Relaxed structures: Immm RbO(011) on P-6m2 GaSe(0001)

4 cells of RbO(011) on 6 of GaSe(0001), with [31-1] along [11-20]; the film is strained by −0.4% and −3.2% in the plane and +2.0% along its normal. The learned potential PET-MAD placed the film on the substrate, for up to three pairs of terminations. DFT then relaxed up to 6 Å on each side of the interface, with the rest of the substrate held and the rest of the film rigid, and the same atoms of each slab alone.

The interface (48 Ga, 32 O, 32 Rb and 48 Se atoms), relaxed in r2SCAN+rVV10:
160
Lattice="-7.5196 0 0 1.8799 -9.7683 0 0 0 64" pbc="T T F"
Se -1.881 -9.765 7.771
Se 1.879 -9.765 7.771
Se -3.761 -6.509 7.771
Se -0.001 -6.509 7.771
Se -5.641 -3.253 7.771
Se -1.881 -3.253 7.771
Ga -5.642 -7.595 8.933
Ga -1.882 -7.595 8.933
Ga -3.762 -4.339 8.933
Ga -0.002 -4.339 8.933
Ga -5.642 -1.083 8.933
Ga -1.882 -1.083 8.933
Ga -5.639 -7.598 11.373
Ga -1.879 -7.598 11.373
Ga -3.759 -4.342 11.373
Ga 0.001 -4.342 11.373
Ga -5.639 -1.085 11.373
Ga -1.879 -1.085 11.373
Se -3.76 -6.512 12.534
Se 0 -6.512 12.534
Se -5.64 -3.256 12.534
Se -1.88 -3.256 12.534
Se -3.76 0 12.534
Se 0 0 12.534
Se -3.76 -8.683 15.801
Se 0 -8.683 15.801
Se -5.64 -5.427 15.801
Se -1.88 -5.427 15.801
Se -3.76 -2.171 15.801
Se 0 -2.171 15.801
Ga -3.76 -6.512 16.959
Ga 0 -6.512 16.959
Ga -5.64 -3.256 16.959
Ga -1.88 -3.256 16.959
Ga -3.76 0 16.959
Ga 0 0 16.959
Ga -3.76 -6.512 19.392
Ga 0 -6.512 19.392
Ga -5.64 -3.256 19.392
Ga -1.88 -3.256 19.392
Ga -3.76 0 19.392
Ga 0 0 19.392
Se -3.76 -8.683 20.55
Se 0 -8.683 20.55
Se -5.64 -5.427 20.55
Se -1.88 -5.427 20.55
Se -3.76 -2.171 20.55
Se 0 -2.171 20.55
Se -3.76 -6.512 23.817
Se 0 -6.512 23.817
Se -5.64 -3.256 23.817
Se -1.88 -3.256 23.817
Se -3.76 0 23.817
Se 0 0 23.817
Ga -5.64 -7.597 24.974
Ga -1.88 -7.597 24.974
Ga -3.76 -4.341 24.974
Ga 0 -4.341 24.974
Ga -5.64 -1.085 24.974
Ga -1.88 -1.085 24.974
Ga -5.64 -7.597 27.405
Ga -1.88 -7.597 27.405
Ga -3.76 -4.341 27.405
Ga 0 -4.341 27.405
Ga -5.64 -1.085 27.405
Ga -1.88 -1.085 27.405
Se -3.76 -6.512 28.563
Se 0 -6.512 28.563
Se -5.64 -3.256 28.563
Se -1.88 -3.256 28.563
Se -3.76 0 28.563
Se 0 0 28.563
Se -3.76 -8.683 31.829
Se 0 -8.683 31.829
Se -5.64 -5.427 31.829
Se -1.88 -5.427 31.829
Se -3.76 -2.171 31.829
Se 0 -2.171 31.829
Ga -3.757 -6.513 32.981
Ga 0.004 -6.508 32.976
Ga -5.636 -3.257 32.981
Ga -1.876 -3.257 32.981
Ga -7.513 -0.004 32.976
Ga -3.761 -0.001 32.974
Ga -3.769 -6.518 35.413
Ga 0.004 -6.497 35.402
Ga -5.63 -3.259 35.41
Ga -1.861 -3.262 35.412
Ga -7.497 -0.006 35.403
Ga -3.774 -0.007 35.4
Se -0.001 -8.683 36.523
Se -3.761 -8.685 36.603
Se -5.648 -5.423 36.593
Se -1.887 -5.434 36.584
Se -3.746 -2.172 36.575
Se 0.01 -2.169 36.592
Rb -4.157 -6.403 39.837
Rb -0.863 -3.943 39.841
Rb -5.13 -1.488 39.858
Rb 0.076 -8.852 39.959
O -2.63 -8.624 40.627
O 0.674 -6.178 40.613
O -3.564 -3.734 40.578
O -0.285 -1.291 40.638
O -2.938 -4.588 41.619
O -2.018 -9.471 41.682
O 1.299 -7.011 41.671
O 0.348 -2.152 41.666
Rb -4.712 -9.233 42.283
Rb -1.427 -6.778 42.262
Rb -5.64 -4.346 42.252
Rb -2.376 -1.929 42.264
Rb -1.937 -9.448 44.582
Rb -6.17 -7.002 44.58
Rb -2.881 -4.564 44.58
Rb -7.108 -2.124 44.58
O -4.623 -9.234 45.172
O -1.333 -6.792 45.172
O -5.563 -4.35 45.172
O -2.273 -1.908 45.172
O -0.765 -7.602 46.316
O -4.994 -5.16 46.316
O -1.705 -2.718 46.316
O -5.934 -0.276 46.316
Rb -3.449 -7.379 46.897
Rb -0.159 -4.937 46.897
Rb -4.389 -2.495 46.897
Rb -1.099 -0.053 46.897
Rb -0.727 -7.636 49.223
Rb -4.957 -5.194 49.223
Rb -1.667 -2.752 49.223
Rb -5.897 -0.31 49.223
O -3.403 -7.411 49.804
O -0.113 -4.969 49.804
O -4.343 -2.527 49.804
O -1.053 -0.085 49.804
O -2.834 -8.221 50.948
O 0.455 -5.779 50.948
O -3.774 -3.337 50.948
O -0.484 -0.895 50.948
Rb -5.518 -7.998 51.529
Rb -2.229 -5.556 51.529
Rb -6.458 -3.114 51.529
Rb -3.169 -0.672 51.529
Rb -2.798 -8.238 53.849
Rb 0.492 -5.796 53.849
Rb -3.738 -3.354 53.849
Rb -0.448 -0.912 53.849
O -5.492 -8.031 54.442
O -2.202 -5.589 54.442
O -6.431 -3.147 54.442
O -3.142 -0.705 54.442
O -4.892 -8.846 55.568
O -1.602 -6.404 55.568
O -5.832 -3.962 55.568
O -2.542 -1.52 55.568
Rb -0.056 -8.646 56.18
Rb -4.286 -6.204 56.18
Rb -0.996 -3.762 56.18
Rb -5.226 -1.32 56.18

The strained slab of Immm RbO(011) alone (32 O and 32 Rb atoms), relaxed in r2SCAN+rVV10:
64
Lattice="-7.5196 0 0 1.8799 -9.7683 0 0 0 30.24" pbc="T T F"
Rb 0.018 -8.85 7.001
Rb -4.211 -6.406 7.002
Rb -0.923 -3.965 7.003
Rb -5.152 -1.523 7.002
O -2.676 -8.632 7.641
O 0.614 -6.191 7.641
O -3.616 -3.748 7.643
O -0.326 -1.307 7.642
O -2.046 -9.488 8.707
O 1.243 -7.047 8.708
O -2.987 -4.604 8.709
O 0.303 -2.162 8.708
Rb -4.752 -9.254 9.342
Rb -1.462 -6.812 9.343
Rb -5.693 -4.371 9.343
Rb -2.403 -1.927 9.343
Rb -1.943 -9.435 11.653
Rb -6.172 -6.994 11.653
Rb -2.882 -4.552 11.652
Rb -7.112 -2.11 11.653
O -4.622 -9.218 12.235
O -1.332 -6.776 12.235
O -5.562 -4.334 12.235
O -2.272 -1.892 12.235
O -0.764 -7.586 13.379
O -4.993 -5.144 13.379
O -1.704 -2.702 13.379
O -5.933 -0.26 13.379
Rb -3.448 -7.363 13.959
Rb -0.158 -4.921 13.959
Rb -4.388 -2.479 13.959
Rb -1.098 -0.037 13.959
Rb -0.726 -7.62 16.286
Rb -4.956 -5.178 16.286
Rb -1.666 -2.736 16.286
Rb -5.896 -0.294 16.286
O -3.402 -7.395 16.867
O -0.112 -4.953 16.867
O -4.342 -2.511 16.867
O -1.053 -0.069 16.867
O -2.834 -8.205 18.011
O 0.456 -5.763 18.011
O -3.773 -3.321 18.011
O -0.484 -0.879 18.011
Rb -5.518 -7.982 18.592
Rb -2.228 -5.54 18.592
Rb -6.457 -3.098 18.592
Rb -3.168 -0.656 18.592
Rb -2.797 -8.222 20.912
Rb 0.493 -5.78 20.912
Rb -3.737 -3.338 20.912
Rb -0.447 -0.896 20.912
O -5.491 -8.015 21.505
O -2.201 -5.573 21.505
O -6.431 -3.131 21.505
O -3.141 -0.689 21.505
O -4.891 -8.83 22.631
O -1.602 -6.388 22.631
O -5.831 -3.946 22.631
O -2.542 -1.504 22.631
Rb -0.055 -8.63 23.243
Rb -4.285 -6.188 23.243
Rb -0.995 -3.746 23.243
Rb -5.225 -1.304 23.243

The interface (48 Ga, 32 O, 32 Rb and 48 Se atoms), relaxed in r2SCAN+rVV10:
160
Lattice="-7.5196 0 0 1.8799 -9.7683 0 0 0 64" pbc="T T F"
Se -3.761 -8.68 7.771
Se -0.001 -8.68 7.771
Se -5.641 -5.424 7.771
Se -1.881 -5.424 7.771
Se -3.761 -2.167 7.771
Se -0.001 -2.167 7.771
Ga -1.882 -9.766 8.933
Ga 1.877 -9.766 8.933
Ga -3.762 -6.51 8.933
Ga -0.002 -6.51 8.933
Ga -5.642 -3.253 8.933
Ga -1.882 -3.253 8.933
Ga -3.759 -6.512 11.374
Ga 0.001 -6.512 11.374
Ga -5.639 -3.256 11.374
Ga -1.879 -3.256 11.374
Ga -7.519 0 11.374
Ga -3.759 0 11.374
Se -3.76 -8.683 12.535
Se 0 -8.683 12.535
Se -5.64 -5.427 12.535
Se -1.88 -5.427 12.535
Se -3.76 -2.171 12.535
Se 0 -2.171 12.535
Se -3.76 -6.512 15.802
Se 0 -6.512 15.802
Se -5.64 -3.256 15.802
Se -1.88 -3.256 15.802
Se -3.76 0 15.802
Se 0 0 15.802
Ga -5.64 -7.597 16.959
Ga -1.88 -7.597 16.959
Ga -3.76 -4.341 16.959
Ga 0 -4.341 16.959
Ga -5.64 -1.085 16.959
Ga -1.88 -1.085 16.959
Ga -5.64 -7.597 19.39
Ga -1.88 -7.597 19.39
Ga -3.76 -4.341 19.39
Ga 0 -4.341 19.39
Ga -5.64 -1.085 19.39
Ga -1.88 -1.085 19.39
Se -3.76 -6.512 20.548
Se 0 -6.512 20.548
Se -5.64 -3.256 20.548
Se -1.88 -3.256 20.548
Se -3.76 0 20.548
Se 0 0 20.548
Se -3.76 -8.683 23.815
Se 0 -8.683 23.815
Se -5.64 -5.427 23.815
Se -1.88 -5.427 23.815
Se -3.76 -2.171 23.815
Se 0 -2.171 23.815
Ga -3.76 -6.512 24.973
Ga 0 -6.512 24.973
Ga -5.64 -3.256 24.973
Ga -1.88 -3.256 24.973
Ga -3.76 0 24.973
Ga 0 0 24.973
Ga -3.76 -6.512 27.405
Ga 0 -6.512 27.405
Ga -5.64 -3.256 27.405
Ga -1.88 -3.256 27.405
Ga -3.76 0 27.405
Ga 0 0 27.405
Se -3.76 -8.683 28.563
Se 0 -8.683 28.563
Se -5.64 -5.427 28.563
Se -1.88 -5.427 28.563
Se -3.76 -2.171 28.563
Se 0 -2.171 28.563
Se -3.76 -6.512 31.83
Se 0 -6.512 31.83
Se -5.64 -3.256 31.83
Se -1.88 -3.256 31.83
Se -3.76 0 31.83
Se 0 0 31.83
Ga -5.637 -7.599 32.98
Ga -1.876 -7.594 32.975
Ga -3.756 -4.342 32.98
Ga 0.004 -4.343 32.98
Ga -5.641 -1.087 32.974
Ga -1.873 -1.089 32.976
Ga -5.652 -7.603 35.412
Ga -1.878 -7.581 35.401
Ga -3.744 -4.346 35.411
Ga 0.008 -4.342 35.41
Ga -5.655 -1.092 35.399
Ga -1.858 -1.091 35.403
Se -1.882 -9.767 36.523
Se -3.769 -6.519 36.582
Se -0.011 -6.507 36.591
Se -5.628 -3.257 36.576
Se -1.872 -3.254 36.592
Se -0.003 -0.002 36.602
Rb -6.073 -7.505 39.84
Rb -2.78 -5.045 39.842
Rb 0.473 -2.589 39.855
Rb -3.724 -0.185 39.96
O -4.549 -9.726 40.63
O -1.244 -7.281 40.615
O -5.48 -4.837 40.579
O -2.202 -2.394 40.637
O -4.853 -5.691 41.62
O -0.617 -8.115 41.672
O -1.567 -3.256 41.663
O -5.814 -0.806 41.684
Rb -3.342 -7.882 42.265
Rb -0.035 -5.45 42.252
Rb -4.29 -3.032 42.264
Rb -0.989 -0.572 42.285
Rb -0.548 -8.097 44.582
Rb -4.78 -5.658 44.582
Rb -1.486 -3.219 44.584
Rb -5.714 -0.774 44.585
O -3.231 -7.887 45.177
O 0.059 -5.445 45.177
O -4.171 -3.002 45.177
O -0.881 -0.56 45.177
O -2.662 -8.697 46.321
O 0.627 -6.255 46.321
O -3.602 -3.813 46.321
O -0.313 -1.371 46.321
Rb -5.346 -8.473 46.901
Rb -2.057 -6.031 46.901
Rb -6.286 -3.589 46.901
Rb -2.997 -1.147 46.901
Rb -2.625 -8.731 49.228
Rb 0.665 -6.289 49.228
Rb -3.565 -3.846 49.228
Rb -0.275 -1.404 49.228
O -5.301 -8.505 49.809
O -2.011 -6.064 49.809
O -6.241 -3.621 49.809
O -2.951 -1.179 49.809
O -4.732 -9.316 50.953
O -1.442 -6.874 50.953
O -5.672 -4.432 50.953
O -2.382 -1.99 50.953
Rb 0.103 -9.092 51.534
Rb -4.126 -6.65 51.534
Rb -0.837 -4.208 51.534
Rb -5.066 -1.766 51.534
Rb -4.696 -9.332 53.854
Rb -1.406 -6.89 53.854
Rb -5.636 -4.448 53.854
Rb -2.346 -2.006 53.854
O 0.13 -9.126 54.447
O -4.1 -6.683 54.447
O -0.81 -4.242 54.447
O -5.04 -1.799 54.447
O -3.5 -7.499 55.573
O -0.21 -5.057 55.573
O -4.44 -2.615 55.573
O -1.15 -0.172 55.573
Rb -1.954 -9.741 56.184
Rb 1.336 -7.299 56.184
Rb -2.894 -4.857 56.184
Rb 0.396 -2.415 56.184
